Relaxed structures from a DFT study of Si on an outer site of N in free-standing monolayer MoSi2N4

They can include metastable forms and reference structures, such as a clean host or a free molecule. Learned potentials proposed many of the starting structures, and made any amorphous part.

A slab (Mo36N143Si73, net moment 1 μB), relaxed in HSE06:
252
Lattice="17.2989 0 0 -8.6494 14.9813 0 0 0 23" pbc="T T F"
N 1.442 0.832 7.533
N 4.317 0.833 7.515
N 7.202 0.833 7.492
N 10.091 0.831 7.482
N 12.98 0.833 7.492
N 15.865 0.833 7.515
N 0.003 3.322 7.515
N 2.88 3.322 7.515
N 5.762 3.327 7.491
N 8.648 3.328 7.476
N 11.534 3.328 7.476
N 14.42 3.327 7.491
N -1.439 5.821 7.492
N 1.441 5.818 7.501
N 4.322 5.821 7.492
N 7.206 5.825 7.476
N 10.091 5.826 7.472
N 12.976 5.825 7.476
N -2.882 8.323 7.482
N 0 8.32 7.49
N 2.883 8.32 7.49
N 5.765 8.323 7.482
N 8.649 8.325 7.476
N 11.533 8.325 7.476
N -4.328 10.824 7.491
N -1.444 10.822 7.49
N 1.442 10.82 7.49
N 4.327 10.822 7.49
N 7.211 10.824 7.491
N 10.091 10.824 7.491
N -5.771 13.323 7.515
N -2.89 13.321 7.501
N -0.003 13.318 7.49
N 2.886 13.318 7.49
N 5.773 13.321 7.501
N 8.654 13.323 7.515
Si 0.002 1.663 8.03
Si 2.881 1.663 8.03
Si 5.762 1.664 7.997
Si 8.648 1.664 7.978
Si 11.534 1.664 7.978
Si 14.42 1.665 7.997
Si -1.439 4.158 7.997
Si 1.442 4.156 8.012
Si 4.323 4.158 7.997
Si 7.206 4.16 7.975
Si 10.091 4.161 7.969
Si 12.976 4.16 7.975
Si -2.882 6.657 7.977
Si 0.001 6.655 7.99
Si 2.882 6.655 7.99
Si 5.765 6.657 7.977
Si 8.649 6.659 7.969
Si 11.533 6.659 7.969
Si -4.325 9.157 7.977
Si -1.442 9.155 7.983
Si 1.442 9.154 7.986
Si 4.325 9.155 7.983
Si 7.208 9.157 7.977
Si 10.091 9.157 7.974
Si -5.769 11.656 7.996
Si -2.886 11.654 7.99
Si -0.001 11.653 7.986
Si 2.884 11.653 7.986
Si 5.769 11.654 7.99
Si 8.652 11.656 7.996
Si 1.442 14.149 7.983
Si -7.208 14.152 8.029
Si -4.33 14.152 8.012
Si -1.445 14.15 7.99
Si 4.328 14.15 7.99
Si 7.213 14.152 8.012
N 5.759 1.665 9.731
N 8.649 1.662 9.712
N 11.533 1.662 9.712
N 14.423 1.665 9.731
N -1.438 4.155 9.731
N 1.442 4.152 9.746
N 4.321 4.155 9.731
N 7.208 4.161 9.708
N 10.091 4.161 9.704
N 12.974 4.161 9.708
N -2.881 6.659 9.711
N 0.001 6.656 9.724
N 2.882 6.656 9.724
N 5.764 6.659 9.711
N 8.649 6.658 9.703
N 11.533 6.658 9.703
N -4.323 9.156 9.711
N -1.44 9.156 9.718
N 1.441 9.155 9.721
N 4.323 9.156 9.717
N 7.206 9.156 9.711
N 10.091 9.155 9.708
N -5.771 11.658 9.731
N -2.884 11.654 9.724
N -0.001 11.652 9.721
N 2.884 11.652 9.721
N 5.767 11.654 9.724
N 8.654 11.658 9.73
N -1.444 14.149 9.724
N 1.441 14.147 9.718
N 4.327 14.149 9.724
N -4.333 14.154 9.746
N 7.216 14.154 9.746
N 0.006 1.661 9.767
N 2.877 1.661 9.767
N -7.208 14.156 9.767
Mo 8.65 0 10.946
Mo 11.532 0 10.946
Mo 7.211 2.499 10.94
Mo 10.091 2.498 10.936
Mo 12.971 2.499 10.941
Mo 5.77 4.995 10.94
Mo 8.651 4.995 10.932
Mo 11.531 4.995 10.932
Mo 14.412 4.995 10.94
Mo -4.326 7.49 10.935
Mo -1.442 7.491 10.946
Mo 4.325 7.491 10.946
Mo 7.208 7.49 10.935
Mo 10.091 7.489 10.932
Mo -2.883 9.987 10.946
Mo 0 9.988 10.948
Mo 2.883 9.988 10.948
Mo 5.766 9.987 10.946
Mo 8.65 9.983 10.94
Mo 11.532 9.983 10.94
Mo 1.441 12.484 10.949
Mo 0.004 0.002 11.003
Mo 2.88 0.002 11.002
Mo 5.768 0 10.96
Mo 14.414 0 10.96
Mo -1.439 2.496 10.978
Mo 1.442 2.493 11.003
Mo 4.323 2.496 10.978
Mo -0.001 4.995 10.96
Mo 2.884 4.995 10.96
Mo 1.442 7.491 10.952
Mo -7.208 12.487 10.978
Mo -4.324 12.483 10.96
Mo -1.441 12.484 10.952
Mo 4.324 12.484 10.952
Mo 7.208 12.483 10.96
N 0.004 1.662 12.249
N 2.879 1.662 12.248
N 5.788 1.672 12.176
N 8.655 1.669 12.167
N 11.527 1.669 12.167
N 14.394 1.672 12.176
N -1.459 4.177 12.176
N 1.442 4.175 12.196
N 4.342 4.177 12.176
N 7.216 4.166 12.165
N 10.091 4.164 12.161
N 12.965 4.166 12.165
N -2.89 6.661 12.167
N -0.003 6.664 12.18
N 2.886 6.663 12.18
N 5.773 6.661 12.166
N 8.652 6.657 12.16
N 11.53 6.657 12.16
N -4.326 9.148 12.166
N 7.209 9.148 12.166
N 10.091 9.145 12.164
N -1.442 9.155 12.175
N 1.442 9.157 12.178
N 4.325 9.155 12.175
N -5.762 11.629 12.176
N -2.88 11.647 12.18
N 5.763 11.647 12.18
N 8.645 11.629 12.175
N 0.001 11.651 12.178
N 2.882 11.651 12.178
N -4.313 14.142 12.195
N -1.436 14.149 12.181
N 1.441 14.15 12.175
N 4.319 14.149 12.181
N 7.196 14.142 12.195
N -7.208 14.153 12.248
Si 5.8 1.668 13.913
Si 8.66 1.667 13.904
Si 11.522 1.667 13.904
Si 14.381 1.669 13.913
Si -1.463 4.189 13.913
Si 1.442 4.168 13.941
Si 4.345 4.188 13.912
Si 7.216 4.166 13.902
Si 10.091 4.164 13.897
Si 12.965 4.167 13.903
Si -2.891 6.666 13.904
Si -0.002 6.663 13.92
Si 2.885 6.663 13.92
Si 5.773 6.666 13.904
Si 8.652 6.657 13.897
Si 11.53 6.657 13.897
Si -4.322 9.145 13.904
Si 7.204 9.145 13.904
Si 10.091 9.145 13.902
Si -1.441 9.156 13.913
Si 1.442 9.157 13.916
Si 4.324 9.156 13.913
Si -5.753 11.621 13.912
Si -2.88 11.648 13.92
Si 5.763 11.648 13.92
Si 8.636 11.621 13.912
Si 0.001 11.651 13.916
Si 2.882 11.651 13.916
Si -4.318 14.145 13.94
Si -1.436 14.148 13.92
Si 1.441 14.148 13.913
Si 4.319 14.148 13.92
Si 7.201 14.146 13.941
Si -0.021 1.677 14.047
Si 2.904 1.676 14.046
Si -7.207 14.125 14.044
N 4.412 0.826 14.41
N 7.239 0.833 14.405
N 10.091 0.832 14.401
N 12.943 0.833 14.406
N 15.769 0.827 14.41
N 5.786 3.34 14.398
N 8.656 3.333 14.395
N 11.525 3.333 14.395
N 14.395 3.34 14.399
N -0.039 3.408 14.41
N 2.922 3.407 14.409
N 1.442 5.847 14.415
N 7.214 5.83 14.394
N 10.091 5.826 14.392
N 12.967 5.83 14.394
N -1.458 5.852 14.405
N 4.341 5.852 14.405
N -2.883 8.323 14.401
N 0 8.329 14.409
N 2.884 8.329 14.409
N 5.766 8.323 14.401
N 8.649 8.315 14.394
N 11.533 8.315 14.394
N -4.31 10.793 14.405
N -1.436 10.816 14.409
N 1.442 10.82 14.409
N 4.319 10.816 14.409
N 7.194 10.793 14.405
N 10.091 10.797 14.398
N -5.717 13.243 14.409
N 8.601 13.245 14.409
N -2.865 13.306 14.415
N 0.006 13.314 14.409
N 2.877 13.314 14.409
N 5.747 13.306 14.415
Si 1.441 0.832 15.528

A slab (Mo36N143Si73, charge -1), relaxed in r2SCAN+rVV10:
252
Lattice="17.3378 0 0 -8.6689 15.015 0 0 0 23" pbc="T T F"
N 1.445 0.835 7.522
N 4.327 0.836 7.504
N 7.218 0.835 7.481
N 10.114 0.833 7.47
N 13.009 0.835 7.481
N 15.9 0.836 7.505
N 0.002 3.33 7.505
N 2.887 3.33 7.504
N 5.775 3.335 7.48
N 8.667 3.336 7.465
N 11.56 3.336 7.465
N 14.452 3.335 7.48
N -1.442 5.835 7.481
N 1.445 5.832 7.49
N 4.332 5.835 7.48
N 7.222 5.839 7.465
N 10.114 5.84 7.461
N 13.005 5.839 7.465
N -2.889 8.343 7.47
N 0 8.339 7.479
N 2.889 8.339 7.479
N 5.778 8.343 7.47
N 8.668 8.344 7.465
N 11.559 8.344 7.465
N -4.338 10.849 7.48
N -1.447 10.846 7.479
N 1.445 10.845 7.479
N 4.336 10.846 7.479
N 7.227 10.849 7.48
N 10.114 10.849 7.48
N -0.003 13.348 7.479
N 2.892 13.348 7.479
N -5.784 13.353 7.504
N -2.897 13.351 7.49
N 5.786 13.351 7.49
N 8.674 13.353 7.504
Si 0.002 1.667 8.026
Si 2.887 1.667 8.026
Si 5.775 1.669 7.993
Si 8.667 1.668 7.973
Si 11.56 1.668 7.973
Si 14.452 1.669 7.993
Si -1.443 4.167 7.992
Si 1.445 4.166 8.008
Si 4.332 4.167 7.992
Si 7.222 4.17 7.97
Si 10.114 4.17 7.964
Si 13.005 4.17 7.97
Si -2.888 6.673 7.973
Si 0.001 6.67 7.985
Si 2.889 6.67 7.985
Si 5.778 6.673 7.972
Si 8.668 6.674 7.964
Si 11.559 6.674 7.964
Si -4.335 9.178 7.973
Si -1.445 9.176 7.978
Si 1.445 9.175 7.981
Si 4.334 9.176 7.978
Si 7.224 9.178 7.972
Si 10.114 9.178 7.97
Si -5.782 11.683 7.992
Si -2.893 11.681 7.985
Si -0.001 11.679 7.981
Si 2.891 11.679 7.981
Si 5.782 11.681 7.985
Si 8.671 11.682 7.992
Si -7.224 14.184 8.026
Si -4.34 14.184 8.008
Si -1.449 14.182 7.986
Si 1.445 14.181 7.978
Si 4.338 14.182 7.986
Si 7.229 14.184 8.008
N 5.772 1.67 9.722
N 8.669 1.667 9.703
N 11.559 1.667 9.703
N 14.455 1.67 9.722
N -1.442 4.165 9.722
N 1.445 4.162 9.738
N 4.331 4.165 9.722
N 7.224 4.171 9.699
N 10.114 4.171 9.694
N 13.003 4.171 9.699
N -2.888 6.675 9.703
N 0.001 6.672 9.716
N 2.888 6.671 9.715
N 5.778 6.674 9.702
N 8.668 6.674 9.694
N 11.559 6.674 9.694
N -4.333 9.177 9.702
N -1.444 9.177 9.709
N 1.445 9.176 9.712
N 4.333 9.177 9.709
N 7.222 9.177 9.702
N 10.114 9.175 9.699
N -5.784 11.685 9.722
N -2.891 11.681 9.716
N -0.001 11.679 9.712
N 2.89 11.679 9.712
N 5.781 11.681 9.716
N 8.673 11.684 9.722
N -4.343 14.186 9.738
N -1.448 14.181 9.716
N 1.445 14.18 9.709
N 4.337 14.181 9.716
N 7.232 14.186 9.738
N 0.006 1.665 9.759
N 2.884 1.665 9.759
N -7.224 14.188 9.759
Mo 7.227 2.506 10.948
Mo 10.114 2.504 10.943
Mo 13 2.506 10.948
Mo 5.784 5.007 10.948
Mo 8.671 5.006 10.939
Mo 11.557 5.006 10.94
Mo 14.444 5.007 10.948
Mo -4.336 7.507 10.943
Mo 7.225 7.507 10.942
Mo 10.114 7.506 10.939
Mo 8.67 10.006 10.947
Mo 11.557 10.006 10.948
Mo 0.003 0.002 11.011
Mo 2.886 0.002 11.011
Mo 5.78 0.002 10.968
Mo 8.669 0.001 10.954
Mo 11.558 0.001 10.954
Mo 14.447 0.002 10.968
Mo -1.442 2.502 10.986
Mo 1.445 2.499 11.011
Mo 4.332 2.502 10.986
Mo -0.002 5.006 10.968
Mo 2.891 5.006 10.968
Mo -1.446 7.508 10.953
Mo 1.445 7.508 10.959
Mo 4.335 7.508 10.953
Mo -2.89 10.01 10.953
Mo 0 10.01 10.956
Mo 2.89 10.01 10.956
Mo 5.779 10.01 10.953
Mo -7.224 12.516 10.986
Mo -4.335 12.511 10.968
Mo -1.445 12.513 10.96
Mo 1.445 12.513 10.956
Mo 4.334 12.513 10.959
Mo 7.224 12.511 10.967
N 5.802 1.677 12.2
N 8.675 1.674 12.19
N 11.552 1.674 12.19
N 14.425 1.677 12.2
N -1.463 4.187 12.2
N 1.445 4.185 12.22
N 4.353 4.187 12.2
N 7.233 4.176 12.188
N 10.114 4.174 12.184
N 12.994 4.176 12.188
N -2.897 6.677 12.19
N -0.003 6.679 12.204
N 2.893 6.679 12.204
N 5.786 6.677 12.19
N 8.671 6.672 12.184
N 11.556 6.672 12.184
N -4.336 9.169 12.19
N -1.446 9.176 12.198
N 1.445 9.178 12.201
N 4.335 9.176 12.198
N 7.225 9.168 12.19
N 10.114 9.166 12.188
N -5.775 11.655 12.2
N -2.887 11.673 12.204
N 0.001 11.678 12.201
N 2.888 11.678 12.201
N 5.776 11.673 12.204
N 8.664 11.654 12.2
N -4.323 14.174 12.22
N -1.439 14.182 12.204
N 1.445 14.182 12.198
N 4.328 14.182 12.204
N 7.212 14.174 12.22
N 0.003 1.667 12.276
N 2.886 1.667 12.276
N -7.224 14.185 12.276
Si 5.814 1.673 13.932
Si 8.68 1.671 13.924
Si 11.548 1.671 13.924
Si 14.413 1.673 13.932
Si -1.466 4.199 13.932
Si 4.355 4.2 13.932
Si 7.233 4.176 13.922
Si 10.114 4.174 13.917
Si 12.995 4.176 13.922
Si -2.897 6.682 13.924
Si -0.002 6.679 13.94
Si 2.892 6.679 13.94
Si 5.786 6.682 13.923
Si 8.671 6.672 13.917
Si 11.556 6.672 13.917
Si -4.331 9.166 13.924
Si -1.444 9.177 13.932
Si 1.445 9.178 13.935
Si 4.333 9.177 13.932
Si 7.22 9.165 13.923
Si 10.114 9.166 13.922
Si -5.765 11.646 13.932
Si 8.655 11.646 13.932
Si -2.886 11.674 13.94
Si 0.001 11.678 13.936
Si 2.888 11.678 13.935
Si 5.775 11.674 13.94
Si -1.439 14.18 13.94
Si 1.445 14.18 13.932
Si 4.328 14.18 13.94
Si 1.445 4.181 13.961
Si -4.326 14.177 13.961
Si 7.216 14.176 13.961
Si -0.024 1.682 14.065
Si 2.914 1.683 14.066
Si -7.224 14.152 14.066
N 4.425 0.828 14.435
N 7.256 0.835 14.431
N 10.114 0.834 14.427
N 12.971 0.835 14.431
N 15.803 0.828 14.436
N 5.799 3.349 14.424
N 8.676 3.341 14.42
N 11.551 3.34 14.42
N 14.428 3.348 14.424
N -0.039 3.419 14.435
N 2.929 3.419 14.435
N 7.231 5.844 14.42
N 10.114 5.839 14.417
N 12.997 5.844 14.42
N -1.462 5.867 14.431
N 1.445 5.863 14.441
N 4.351 5.867 14.431
N -2.889 8.342 14.427
N -0.001 8.349 14.434
N 2.89 8.349 14.434
N 5.779 8.342 14.426
N 8.668 8.334 14.42
N 11.559 8.334 14.42
N -4.319 10.816 14.431
N -1.439 10.84 14.435
N 1.445 10.845 14.435
N 4.328 10.84 14.434
N 7.208 10.816 14.431
N 10.114 10.821 14.424
N -5.729 13.272 14.436
N -2.869 13.335 14.441
N 0.006 13.344 14.435
N 2.883 13.344 14.435
N 5.758 13.335 14.441
N 8.618 13.272 14.435
Si 1.445 0.833 15.539

A slab (Mo36N143Si73, charge -1), relaxed in HSE06:
252
Lattice="17.2989 0 0 -8.6494 14.9813 0 0 0 23" pbc="T T F"
N 1.442 0.832 7.532
N 4.317 0.833 7.514
N 7.202 0.832 7.49
N 10.091 0.831 7.48
N 12.98 0.832 7.49
N 15.865 0.833 7.514
N 0.003 3.322 7.514
N 2.88 3.322 7.514
N 5.762 3.327 7.49
N 8.648 3.328 7.475
N 11.534 3.328 7.475
N 14.42 3.327 7.49
N -1.439 5.821 7.49
N 1.442 5.818 7.5
N 4.322 5.821 7.49
N 7.206 5.825 7.475
N 10.091 5.826 7.471
N 12.976 5.825 7.475
N -2.882 8.323 7.48
N 0 8.32 7.489
N 2.883 8.32 7.489
N 5.765 8.323 7.48
N 8.649 8.325 7.475
N 11.533 8.325 7.475
N -4.328 10.824 7.49
N -1.444 10.822 7.489
N 1.442 10.82 7.489
N 4.327 10.822 7.489
N 7.211 10.824 7.49
N 10.091 10.825 7.49
N -5.771 13.323 7.514
N -2.89 13.321 7.5
N -0.003 13.318 7.489
N 2.886 13.318 7.489
N 5.773 13.321 7.5
N 8.654 13.323 7.514
Si 0.003 1.663 8.038
Si 2.881 1.663 8.038
Si 5.762 1.665 8.004
Si 8.648 1.664 7.984
Si 11.534 1.664 7.984
Si 14.42 1.665 8.004
Si -1.439 4.157 8.004
Si 1.442 4.156 8.02
Si 4.322 4.157 8.004
Si 7.206 4.16 7.981
Si 10.091 4.161 7.976
Si 12.976 4.16 7.981
Si -2.882 6.657 7.984
Si 0.001 6.655 7.997
Si 2.882 6.654 7.997
Si 5.765 6.657 7.984
Si 8.649 6.659 7.976
Si 11.533 6.659 7.976
Si -4.325 9.157 7.984
Si -1.442 9.155 7.99
Si 1.442 9.154 7.993
Si 4.325 9.155 7.99
Si 7.208 9.157 7.984
Si 10.091 9.157 7.981
Si -5.769 11.656 8.004
Si -2.886 11.655 7.997
Si -0.001 11.653 7.993
Si 2.884 11.653 7.993
Si 5.769 11.655 7.997
Si 8.652 11.656 8.004
Si 1.442 14.149 7.99
Si -7.208 14.152 8.038
Si -4.33 14.152 8.02
Si -1.445 14.15 7.997
Si 4.328 14.15 7.997
Si 7.213 14.152 8.02
N 5.759 1.665 9.734
N 8.649 1.663 9.714
N 11.533 1.663 9.714
N 14.423 1.665 9.734
N -1.438 4.155 9.734
N 1.442 4.151 9.75
N 4.321 4.155 9.734
N 7.208 4.162 9.711
N 10.091 4.161 9.706
N 12.974 4.162 9.711
N -2.881 6.659 9.714
N 0.001 6.656 9.728
N 2.882 6.656 9.728
N 5.765 6.659 9.714
N 8.649 6.658 9.706
N 11.533 6.658 9.706
N -4.323 9.156 9.714
N -1.441 9.156 9.721
N 1.442 9.154 9.724
N 4.324 9.156 9.721
N 7.206 9.156 9.714
N 10.091 9.155 9.711
N -5.771 11.658 9.734
N -2.885 11.655 9.728
N -0.001 11.652 9.724
N 2.884 11.652 9.724
N 5.768 11.655 9.728
N 8.654 11.658 9.734
N -1.445 14.149 9.728
N 1.442 14.148 9.721
N 4.328 14.149 9.728
N -4.333 14.154 9.75
N 7.217 14.154 9.75
N 0.006 1.661 9.771
N 2.877 1.661 9.771
N -7.208 14.156 9.771
Mo 7.211 2.5 10.947
Mo 10.091 2.498 10.941
Mo 12.971 2.5 10.947
Mo 5.77 4.995 10.946
Mo 8.651 4.995 10.938
Mo 11.531 4.995 10.938
Mo 14.412 4.995 10.947
Mo -4.326 7.49 10.941
Mo 7.209 7.49 10.941
Mo 10.091 7.489 10.938
Mo 8.65 9.983 10.946
Mo 11.532 9.983 10.946
Mo 0.003 0.002 11.01
Mo 2.88 0.002 11.01
Mo 5.767 0.001 10.967
Mo 8.65 0 10.952
Mo 11.532 0 10.952
Mo 14.415 0.001 10.967
Mo -1.439 2.495 10.984
Mo 1.442 2.493 11.01
Mo 4.322 2.495 10.984
Mo -0.002 4.994 10.967
Mo 2.885 4.994 10.967
Mo -1.442 7.491 10.952
Mo 1.442 7.49 10.958
Mo 4.325 7.491 10.952
Mo -2.883 9.987 10.952
Mo 0 9.987 10.955
Mo 2.883 9.987 10.955
Mo 5.766 9.987 10.952
Mo -7.208 12.487 10.984
Mo -4.325 12.483 10.967
Mo -1.442 12.484 10.958
Mo 1.442 12.484 10.955
Mo 4.325 12.485 10.958
Mo 7.208 12.483 10.966
N 5.789 1.672 12.186
N 8.655 1.669 12.176
N 11.527 1.669 12.176
N 14.393 1.672 12.186
N -1.459 4.177 12.186
N 1.441 4.175 12.206
N 4.343 4.177 12.186
N 7.217 4.166 12.174
N 10.091 4.164 12.169
N 12.965 4.166 12.174
N -2.89 6.661 12.176
N -0.003 6.663 12.19
N 2.886 6.663 12.19
N 5.773 6.661 12.176
N 8.652 6.657 12.169
N 11.53 6.657 12.169
N -4.326 9.148 12.176
N 7.209 9.148 12.176
N 10.091 9.145 12.174
N -1.443 9.155 12.184
N 1.442 9.156 12.187
N 4.326 9.155 12.184
N -5.762 11.629 12.186
N -2.881 11.647 12.19
N 5.764 11.647 12.19
N 8.645 11.629 12.186
N 0.001 11.651 12.187
N 2.882 11.651 12.187
N -4.313 14.142 12.206
N -1.436 14.149 12.19
N 4.319 14.149 12.19
N 7.196 14.142 12.206
N 1.442 14.15 12.184
N 0.003 1.663 12.261
N 2.88 1.663 12.261
N -7.208 14.152 12.261
Si 5.801 1.669 13.919
Si 8.66 1.667 13.91
Si 11.522 1.667 13.91
Si 14.381 1.669 13.919
Si -1.462 4.189 13.919
Si 1.441 4.169 13.948
Si 4.345 4.189 13.919
Si 7.216 4.166 13.908
Si 10.091 4.164 13.903
Si 12.965 4.166 13.908
Si -2.89 6.666 13.91
Si -0.002 6.663 13.926
Si 2.885 6.663 13.926
Si 5.773 6.666 13.909
Si 8.652 6.657 13.902
Si 11.53 6.657 13.903
Si -4.321 9.145 13.91
Si 7.204 9.145 13.909
Si 10.091 9.145 13.908
Si -1.441 9.156 13.918
Si 1.442 9.157 13.921
Si 4.324 9.156 13.918
Si -5.753 11.62 13.919
Si -2.88 11.648 13.926
Si 5.763 11.648 13.926
Si 8.636 11.62 13.918
Si 0.001 11.651 13.921
Si 2.882 11.651 13.921
Si -4.318 14.145 13.948
Si -1.436 14.148 13.926
Si 1.442 14.148 13.918
Si 4.319 14.148 13.926
Si 7.201 14.145 13.947
Si -0.024 1.678 14.051
Si 2.907 1.678 14.051
Si -7.208 14.121 14.051
N 4.414 0.826 14.424
N 7.239 0.833 14.419
N 10.091 0.832 14.414
N 12.943 0.833 14.419
N 15.768 0.827 14.425
N 5.786 3.341 14.412
N 8.657 3.333 14.408
N 11.525 3.333 14.408
N 14.396 3.341 14.412
N -0.04 3.41 14.425
N 2.923 3.41 14.424
N 1.442 5.848 14.429
N 7.215 5.83 14.407
N 10.091 5.826 14.405
N 12.967 5.83 14.407
N -1.458 5.853 14.419
N 4.341 5.853 14.419
N -2.883 8.323 14.414
N 0 8.33 14.422
N 2.884 8.33 14.422
N 5.766 8.323 14.414
N 8.649 8.315 14.407
N 11.533 8.315 14.407
N -4.31 10.792 14.419
N -1.436 10.816 14.422
N 1.442 10.82 14.422
N 4.319 10.816 14.422
N 7.193 10.792 14.419
N 10.091 10.797 14.412
N -5.717 13.242 14.424
N 8.6 13.242 14.424
N -2.864 13.305 14.429
N 0.006 13.314 14.422
N 2.877 13.314 14.422
N 5.747 13.305 14.429
Si 1.441 0.833 15.529
